Relaxed structures: P63/m Ti3Se4(10-10) on Fm-3m Cu(100)

2 cells of Ti3Se4(10-10) on 11 of Cu(100), with [0001] along [001]; the film is strained by +4.4% and −4.6% in the plane and +0.2% along its normal. The learned potential PET-MAD placed the film on the substrate, for up to three pairs of terminations. DFT then relaxed up to 6 Å on each side of the interface, with the rest of the substrate held and the rest of the film rigid, and the same atoms of each slab alone.

The interface (77 Cu, 32 Se and 24 Ti atoms), relaxed in r2SCAN+rVV10:
133
Lattice="2.5239 2.5239 0 -15.1436 12.6197 0 0 0 40.96" pbc="T T F"
Cu -2.524 2.523 6.565
Cu 0 2.523 6.565
Cu 2.524 2.523 6.565
Cu -5.048 5.047 6.565
Cu -2.524 5.047 6.565
Cu -7.572 7.571 6.565
Cu -5.048 7.57 6.565
Cu -10.096 10.095 6.565
Cu -7.572 10.095 6.565
Cu -12.62 12.618 6.565
Cu -10.096 12.618 6.565
Cu -1.263 1.261 8.283
Cu 1.261 1.261 8.283
Cu -3.787 3.784 8.283
Cu -1.263 3.784 8.283
Cu -6.311 6.308 8.283
Cu -3.787 6.308 8.283
Cu -8.834 8.832 8.283
Cu -6.311 8.832 8.283
Cu -11.358 11.356 8.283
Cu -8.834 11.356 8.283
Cu -11.358 13.88 8.283
Cu 0.001 0.001 10.061
Cu -2.523 2.525 10.061
Cu 0.001 2.525 10.061
Cu -5.047 5.049 10.061
Cu -2.523 5.049 10.061
Cu -7.571 7.573 10.061
Cu -5.047 7.573 10.061
Cu -10.095 10.097 10.061
Cu -7.571 10.097 10.061
Cu -12.619 12.62 10.061
Cu -10.095 12.62 10.061
Cu -1.262 1.262 11.815
Cu 1.262 1.262 11.815
Cu -3.786 3.786 11.815
Cu -1.262 3.786 11.815
Cu -6.31 6.31 11.815
Cu -3.786 6.31 11.815
Cu -8.834 8.834 11.815
Cu -6.31 8.834 11.815
Cu -11.358 11.358 11.815
Cu -8.834 11.358 11.815
Cu -11.358 13.882 11.815
Cu -0.006 0.008 13.595
Cu -2.528 2.494 13.578
Cu 0.004 2.502 13.597
Cu -2.53 5.04 13.574
Cu -5.073 5.06 13.567
Cu -7.575 7.567 13.584
Cu -5.064 7.58 13.566
Cu -10.074 10.112 13.584
Cu -7.557 10.094 13.59
Cu -12.629 12.638 13.593
Cu -10.095 12.635 13.594
Cu -1.283 3.733 15.34
Cu -3.82 3.79 15.282
Cu -3.829 6.328 15.321
Cu -11.348 11.389 15.338
Cu -8.776 11.389 15.343
Cu -1.284 1.24 15.411
Cu 1.25 1.278 15.421
Cu -6.331 6.308 15.381
Cu -8.802 8.829 15.373
Cu -6.308 8.805 15.378
Cu -11.365 13.911 15.384
Cu -2.602 5.076 16.986
Cu -2.673 2.529 17.068
Cu -5.055 5.02 17.094
Cu -5.035 7.519 17.116
Cu -7.538 10.077 17.11
Cu -10.03 10.209 17.071
Cu -12.582 12.621 17.116
Cu -10.058 12.664 17.094
Cu -0.067 2.529 17.203
Cu -7.561 7.503 17.172
Cu -15.118 12.61 17.159
Ti -1.731 3.85 19.01
Ti -8.499 11.542 18.994
Se -6.667 9.778 19.42
Se -0.063 2.037 19.581
Se -3.742 3.316 20.42
Se -10.332 10.873 20.5
Ti 0.481 4.009 21.136
Ti -8.517 9.104 21.089
Se -7.091 7.358 22.544
Se 1.777 2.278 22.606
Se -7.707 10.873 22.846
Se -1.343 3.322 22.851
Se -3.82 6.06 23.016
Se -12.695 11.085 23.042
Ti -3.857 3.473 23.081
Ti -10.215 11.027 23.112
Ti -5.283 7.981 24.18
Ti -14.101 13.017 24.218
Ti 0.634 3.72 24.394
Ti -8.214 8.75 24.381
Se -3.338 3.08 25.549
Ti -3.292 5.658 25.502
Ti -12.126 10.706 25.502
Se -9.647 10.652 25.549
Se -5.802 5.853 25.723
Se -12.112 13.425 25.723
Se -0.108 1.843 26.009
Se -6.418 9.415 26.009
Ti -5.041 7.674 27.455
Ti -13.874 12.722 27.455
Se -3.367 5.86 28.143
Se -12.2 10.907 28.143
Se 1.856 2.063 28.989
Se -6.977 7.111 28.989
Ti -5.3 5.299 29.68
Ti -11.61 12.871 29.68
Se -3.978 3.588 31.258
Se -10.288 11.16 31.258
Se -0.813 2.374 31.367
Se -4.601 7.18 31.386
Se -7.122 9.946 31.367
Se -13.434 12.228 31.386
Ti 1.706 2.295 31.568
Ti -7.128 7.343 31.568
Ti -2.154 4.182 32.877
Ti -5.146 5.107 32.949
Ti -10.988 9.23 32.877
Ti -11.456 12.679 32.949
Ti -0.278 2.005 33.734
Ti -6.588 9.577 33.734
Se -6.635 7.005 34.089
Se -12.945 14.577 34.089
Se -0.165 4.555 34.479
Se -3.327 5.737 34.501
Se -8.999 9.603 34.479
Se -12.161 10.785 34.501

The strained slab of P63/m Ti3Se4(10-10) alone (32 Se and 24 Ti atoms), relaxed in r2SCAN+rVV10:
56
Lattice="2.5239 2.5239 0 -15.1436 12.6197 0 0 0 28.8" pbc="T T F"
Ti -1.627 3.767 6.774
Ti -10.46 8.814 6.774
Se -0.139 1.947 6.985
Se -6.449 9.518 6.986
Se -3.804 3.435 7.899
Se -10.114 11.006 7.899
Ti 0.39 4 8.587
Ti -8.444 9.047 8.588
Se 1.747 2.279 10.106
Se -7.086 7.327 10.106
Se -1.382 3.322 10.336
Se -7.692 10.894 10.336
Se -3.843 6.068 10.532
Se -12.677 11.116 10.532
Ti -3.886 3.478 10.58
Ti -10.196 11.05 10.58
Ti -5.287 7.974 11.71
Ti -14.121 13.022 11.71
Ti 0.599 3.725 11.889
Ti -8.235 8.773 11.889
Ti -3.305 5.664 13.003
Ti -12.139 10.712 13.003
Se -3.351 3.086 13.051
Se -9.66 10.658 13.051
Se -5.815 5.859 13.224
Se -12.125 13.431 13.224
Se -0.121 1.849 13.511
Se -6.431 9.421 13.511
Ti -5.053 7.68 14.957
Ti -13.887 12.728 14.957
Se -3.379 5.866 15.645
Se -12.213 10.913 15.645
Se 1.843 2.069 16.49
Se -6.99 7.117 16.49
Ti -5.313 5.305 17.182
Ti -11.623 12.877 17.182
Se -3.991 3.594 18.76
Se -10.301 11.166 18.76
Se -0.825 2.381 18.868
Se -4.614 7.186 18.887
Se -7.135 9.952 18.868
Se -13.447 12.234 18.887
Ti 1.693 2.301 19.069
Ti -7.14 7.349 19.069
Ti -2.167 4.188 20.379
Ti -11.001 9.236 20.379
Ti -5.159 5.114 20.45
Ti -11.468 12.685 20.45
Ti -0.291 2.011 21.235
Ti -6.601 9.583 21.235
Se -6.648 7.011 21.59
Se -12.958 14.583 21.59
Se -0.178 4.561 21.981
Se -3.34 5.743 22.002
Se -9.011 9.609 21.981
Se -12.174 10.791 22.002

The interface (77 Cu, 32 Se and 24 Ti atoms), relaxed in r2SCAN+rVV10:
133
Lattice="2.5239 2.5239 0 -15.1436 12.6197 0 0 0 40.96" pbc="T T F"
Cu -2.524 2.523 6.636
Cu 0 2.523 6.636
Cu 2.524 2.523 6.636
Cu -5.048 5.047 6.636
Cu -2.524 5.047 6.636
Cu -7.572 7.571 6.636
Cu -5.048 7.57 6.636
Cu -10.096 10.095 6.636
Cu -7.572 10.095 6.636
Cu -12.62 12.618 6.636
Cu -10.096 12.618 6.636
Cu -1.263 1.261 8.354
Cu 1.261 1.261 8.354
Cu -3.787 3.784 8.354
Cu -1.263 3.784 8.354
Cu -6.311 6.308 8.354
Cu -3.787 6.308 8.354
Cu -8.834 8.832 8.354
Cu -6.311 8.832 8.354
Cu -11.358 11.356 8.354
Cu -8.834 11.356 8.354
Cu -11.358 13.88 8.354
Cu 0.001 0.001 10.132
Cu -2.523 2.525 10.132
Cu 0.001 2.525 10.132
Cu -5.047 5.049 10.132
Cu -2.523 5.049 10.132
Cu -7.571 7.573 10.132
Cu -5.047 7.573 10.132
Cu -10.095 10.097 10.132
Cu -7.571 10.097 10.132
Cu -12.619 12.62 10.132
Cu -10.095 12.62 10.132
Cu -1.262 1.262 11.886
Cu 1.262 1.262 11.886
Cu -3.786 3.786 11.886
Cu -1.262 3.786 11.886
Cu -6.31 6.31 11.886
Cu -3.786 6.31 11.886
Cu -8.834 8.834 11.886
Cu -6.31 8.834 11.886
Cu -11.358 11.358 11.886
Cu -8.834 11.358 11.886
Cu -11.358 13.882 11.886
Cu -2.502 2.508 13.646
Cu -5.062 5.057 13.65
Cu -2.525 5.059 13.639
Cu -10.097 10.097 13.644
Cu -10.106 12.638 13.648
Cu 0.015 2.507 13.657
Cu -7.567 7.563 13.657
Cu -5.056 7.578 13.66
Cu -7.575 10.085 13.652
Cu -12.631 12.631 13.675
Cu -12.611 15.135 13.657
Cu -3.779 3.803 15.388
Cu -1.244 3.784 15.392
Cu -3.81 6.323 15.424
Cu -8.844 8.814 15.419
Cu -11.362 11.38 15.41
Cu -8.854 11.378 15.416
Cu -1.217 1.213 15.461
Cu -6.31 6.309 15.466
Cu -6.305 8.812 15.454
Cu -13.877 13.877 15.476
Cu -11.369 13.896 15.481
Cu -2.51 2.527 17.076
Cu -2.506 5.062 17.121
Cu -7.589 10.083 17.11
Cu 0.002 2.52 17.213
Cu -5.041 5.058 17.188
Cu -7.575 7.536 17.22
Cu -10.117 10.112 17.159
Cu -10.126 12.66 17.187
Cu -5.057 7.54 17.283
Cu -12.605 12.626 17.285
Cu -12.571 15.099 17.3
Se -11.354 11.009 19.244
Se -1.981 2.382 19.35
Se -2.53 6.033 19.335
Se -8.279 9.919 19.351
Se -13.834 13.78 19.538
Se -5.006 8.724 19.608
Ti -11.308 13.684 19.679
Ti -5.01 6.11 19.778
Ti -0.135 2.986 20.896
Ti -8.968 8.012 20.914
Ti -3.136 3.888 21.015
Ti -9.452 11.429 20.996
Ti -4.467 8.332 22.122
Se -10.812 13.333 22.136
Ti -13.304 13.389 22.055
Se -4.496 5.757 22.226
Se -0.656 0.894 22.373
Se -6.969 8.459 22.39
Se -1.3 4.503 22.601
Se -10.157 9.539 22.593
Ti 0.07 2.739 24.08
Ti -8.764 7.786 24.08
Se -7.09 5.972 24.768
Se -13.4 13.544 24.768
Se -1.867 2.175 25.613
Se -8.177 9.747 25.613
Ti -0.19 0.364 26.305
Ti -6.5 7.935 26.305
Se -5.123 6.193 27.753
Se -11.433 13.765 27.753
Se 0.573 2.185 28.036
Se -8.261 7.233 28.036
Se -1.894 4.953 28.213
Se -10.728 10.001 28.213
Ti -1.937 2.381 28.259
Ti -8.247 9.952 28.259
Ti -3.345 6.87 29.379
Ti -12.179 11.918 29.379
Ti -6.232 7.625 29.566
Ti -15.065 12.672 29.566
Se -1.362 1.969 30.721
Ti -1.321 4.545 30.651
Se -7.672 9.541 30.721
Ti -10.155 9.593 30.651
Se -3.839 4.716 30.895
Se -10.149 12.288 30.895
Se -4.448 8.294 31.184
Se -13.282 13.342 31.184
Ti -3.084 6.562 32.666
Ti -11.917 11.61 32.666
Se -1.395 4.63 33.342
Se -10.229 9.678 33.342
Se -5.092 6.054 34.234
Se -11.402 13.626 34.234
Ti -3.554 4.269 34.466
Ti -9.864 11.841 34.466

The strained slab of P63/m Ti3Se4(10-10) alone (32 Se and 24 Ti atoms), relaxed in r2SCAN+rVV10:
56
Lattice="2.5239 2.5239 0 -15.1436 12.6197 0 0 0 28.8" pbc="T T F"
Se -2.511 5.996 6.742
Se -11.345 11.044 6.742
Se -1.886 2.316 6.79
Se -8.196 9.888 6.79
Se -4.872 8.623 7.182
Se -13.706 13.671 7.182
Ti -4.906 6.029 7.437
Ti -11.216 13.601 7.437
Ti -0.04 2.916 8.331
Ti -8.873 7.964 8.331
Ti -3.104 3.866 8.4
Ti -9.414 11.438 8.399
Ti -4.415 8.29 9.702
Ti -13.249 13.338 9.702
Se -4.428 5.668 9.831
Se -10.738 13.24 9.831
Se -0.615 0.863 9.905
Se -6.925 8.435 9.905
Se -1.253 4.435 10.001
Se -10.087 9.482 10
Ti 0.089 2.732 11.615
Ti -8.745 7.78 11.615
Se -7.071 5.965 12.303
Se -13.381 13.537 12.303
Se -1.848 2.168 13.148
Se -8.158 9.74 13.148
Ti -0.171 0.357 13.84
Ti -6.481 7.929 13.84
Se -5.105 6.186 15.289
Se -11.414 13.758 15.289
Se 0.592 2.179 15.571
Se -8.242 7.227 15.571
Se -1.875 4.947 15.748
Se -10.709 9.994 15.748
Ti -1.918 2.374 15.794
Ti -8.228 9.946 15.794
Ti -3.327 6.863 16.914
Ti -12.16 11.911 16.914
Ti -6.213 7.618 17.101
Ti -15.047 12.666 17.101
Ti -1.302 4.538 18.186
Ti -10.136 9.586 18.186
Se -1.344 1.963 18.256
Se -7.654 9.534 18.256
Se -3.821 4.71 18.43
Se -10.13 12.281 18.43
Se -4.429 8.287 18.719
Se -13.263 13.335 18.719
Ti -3.065 6.555 20.201
Ti -11.899 11.603 20.201
Se -1.376 4.623 20.877
Se -10.21 9.671 20.877
Se -5.073 6.047 21.769
Se -11.383 13.619 21.769
Ti -3.535 4.263 22.001
Ti -9.845 11.835 22.001

The interface (77 Cu, 32 Se and 24 Ti atoms), relaxed in r2SCAN+rVV10:
133
Lattice="2.5239 2.5239 0 -15.1436 12.6197 0 0 0 43.2" pbc="T T F"
Cu -2.524 2.523 6.908
Cu 0 2.523 6.908
Cu 2.524 2.523 6.908
Cu -5.048 5.047 6.908
Cu -2.524 5.047 6.908
Cu -7.572 7.571 6.908
Cu -5.048 7.57 6.908
Cu -10.096 10.095 6.908
Cu -7.572 10.095 6.908
Cu -12.62 12.618 6.908
Cu -10.096 12.618 6.908
Cu -1.263 1.261 8.626
Cu 1.261 1.261 8.626
Cu -3.787 3.784 8.626
Cu -1.263 3.784 8.626
Cu -6.311 6.308 8.626
Cu -3.787 6.308 8.626
Cu -8.834 8.832 8.626
Cu -6.311 8.832 8.626
Cu -11.358 11.356 8.626
Cu -8.834 11.356 8.626
Cu -11.358 13.88 8.626
Cu 0.001 0.001 10.404
Cu -2.523 2.525 10.404
Cu 0.001 2.525 10.404
Cu -5.047 5.049 10.404
Cu -2.523 5.049 10.404
Cu -7.571 7.573 10.404
Cu -5.047 7.573 10.404
Cu -10.095 10.097 10.404
Cu -7.571 10.097 10.404
Cu -12.619 12.62 10.404
Cu -10.095 12.62 10.404
Cu -1.262 1.262 12.158
Cu 1.262 1.262 12.158
Cu -3.786 3.786 12.158
Cu -1.262 3.786 12.158
Cu -6.31 6.31 12.158
Cu -3.786 6.31 12.158
Cu -8.834 8.834 12.158
Cu -6.31 8.834 12.158
Cu -11.358 11.358 12.158
Cu -8.834 11.358 12.158
Cu -11.358 13.882 12.158
Cu -2.496 2.521 13.912
Cu 0.019 2.509 13.904
Cu -5.052 5.088 13.93
Cu -2.511 5.076 13.925
Cu -7.561 7.562 13.944
Cu -5.055 7.597 13.94
Cu -10.109 10.073 13.938
Cu -7.568 10.072 13.932
Cu -12.641 12.623 13.912
Cu -10.127 12.616 13.925
Cu -12.615 15.132 13.922
Cu -3.753 3.84 15.628
Cu -1.213 1.221 15.692
Cu -1.209 3.777 15.654
Cu -3.792 6.387 15.704
Cu -8.832 8.792 15.719
Cu -8.888 11.331 15.654
Cu -11.438 11.37 15.68
Cu -13.871 13.854 15.715
Cu -11.4 13.884 15.711
Cu -6.286 6.329 15.763
Cu -6.284 8.815 15.768
Cu -2.448 5.147 17.306
Cu -10.226 10.06 17.348
Cu -2.4 2.451 17.369
Cu 0.066 2.471 17.438
Cu -7.531 7.541 17.518
Cu -7.564 10.032 17.461
Cu -10.273 12.68 17.49
Cu -12.614 15.11 17.529
Cu -5.039 5.171 17.561
Cu -12.701 12.623 17.567
Cu -4.983 7.598 17.651
Se -3.482 3.806 18.971
Se -9.052 11.249 19.026
Ti -11.61 11.298 19.639
Ti -3.349 6.306 19.735
Se -11.258 13.448 21.255
Se -5.145 5.825 21.442
Se -1.941 4.783 21.502
Se -10.675 9.86 21.595
Se -1.12 1.038 21.667
Se -7.526 8.566 21.724
Ti -13.766 13.596 21.793
Ti -5.067 8.507 21.905
Ti -2.614 2.877 23.032
Ti -3.126 6.256 23.134
Ti -8.869 10.456 23.102
Ti -11.924 11.354 23.112
Ti -0.614 0.668 24.175
Ti -6.932 8.209 24.227
Se -13.258 13.245 24.24
Se -4.45 8.148 24.329
Se -0.596 3.307 24.491
Se -9.412 8.349 24.539
Se -3.787 4.378 24.749
Se -10.097 11.95 24.749
Ti -2.41 2.638 26.195
Ti -8.72 10.21 26.195
Se -0.736 0.823 26.883
Se -7.046 8.395 26.883
Se -1.823 4.598 27.729
Se -10.657 9.646 27.729
Ti -0.146 2.787 28.42
Ti -8.98 7.835 28.42
Se -5.079 8.616 29.869
Se -13.913 13.664 29.869
Se -1.907 2.085 30.152
Se -8.217 9.657 30.152
Se -4.374 4.853 30.328
Se -10.684 12.424 30.328
Ti -1.887 4.771 30.405
Ti -10.721 9.819 30.405
Ti -5.81 6.766 31.517
Ti -12.12 14.338 31.517
Ti 0.128 2.487 31.658
Ti -8.706 7.535 31.658
Ti -3.776 4.411 32.642
Ti -10.085 11.983 32.642
Se -1.316 4.385 32.917
Se -10.15 9.433 32.917
Se -3.736 7.045 33.155
Se -12.569 12.093 33.155
Se -0.638 0.671 33.299
Se -6.948 8.243 33.299
Ti -5.732 6.653 34.75
Ti -12.042 14.225 34.75
Se -4.642 8.064 36.375
Se -13.476 13.111 36.375

The strained slab of P63/m Ti3Se4(10-10) alone (32 Se and 24 Ti atoms), relaxed in r2SCAN+rVV10:
56
Lattice="2.5239 2.5239 0 -15.1436 12.6197 0 0 0 32" pbc="T T F"
Se -4.229 4.984 6.99
Se -10.539 12.556 6.99
Ti -3.144 6.406 8.604
Ti -11.977 11.454 8.604
Se -1.901 4.805 10.017
Se -10.735 9.853 10.017
Se -5.113 5.973 10.219
Se -11.423 13.545 10.219
Se -1.205 1.061 10.414
Se -7.515 8.633 10.414
Ti -5.055 8.604 10.687
Ti -13.889 13.652 10.687
Ti -2.635 2.942 11.645
Ti -8.945 10.514 11.645
Ti -3.067 6.273 11.785
Ti -11.901 11.32 11.785
Ti -0.636 0.679 12.908
Ti -6.946 8.25 12.908
Se -0.628 3.357 13.142
Se -4.448 8.171 13.074
Se -9.461 8.405 13.142
Se -13.282 13.219 13.074
Se -3.79 4.407 13.408
Se -10.1 11.979 13.408
Ti -2.413 2.667 14.854
Ti -8.722 10.239 14.854
Se -0.738 0.852 15.542
Se -7.048 8.424 15.542
Se -1.825 4.627 16.387
Se -10.659 9.675 16.387
Ti -0.148 2.816 17.079
Ti -8.982 7.864 17.079
Se -5.082 8.645 18.528
Se -13.916 13.693 18.528
Se -1.91 2.114 18.811
Se -8.219 9.686 18.811
Se -4.376 4.881 18.987
Se -10.686 12.453 18.987
Ti -1.889 4.8 19.064
Ti -10.723 9.847 19.064
Ti -5.813 6.795 20.175
Ti -12.123 14.366 20.175
Ti 0.126 2.516 20.317
Ti -8.708 7.564 20.317
Ti -3.778 4.44 21.301
Ti -10.088 12.012 21.301
Se -1.318 4.414 21.576
Se -10.152 9.462 21.576
Se -3.738 7.074 21.814
Se -12.572 12.122 21.814
Se -0.64 0.7 21.957
Se -6.95 8.272 21.957
Ti -5.734 6.682 23.409
Ti -12.044 14.253 23.409
Se -4.645 8.093 25.034
Se -13.479 13.14 25.034
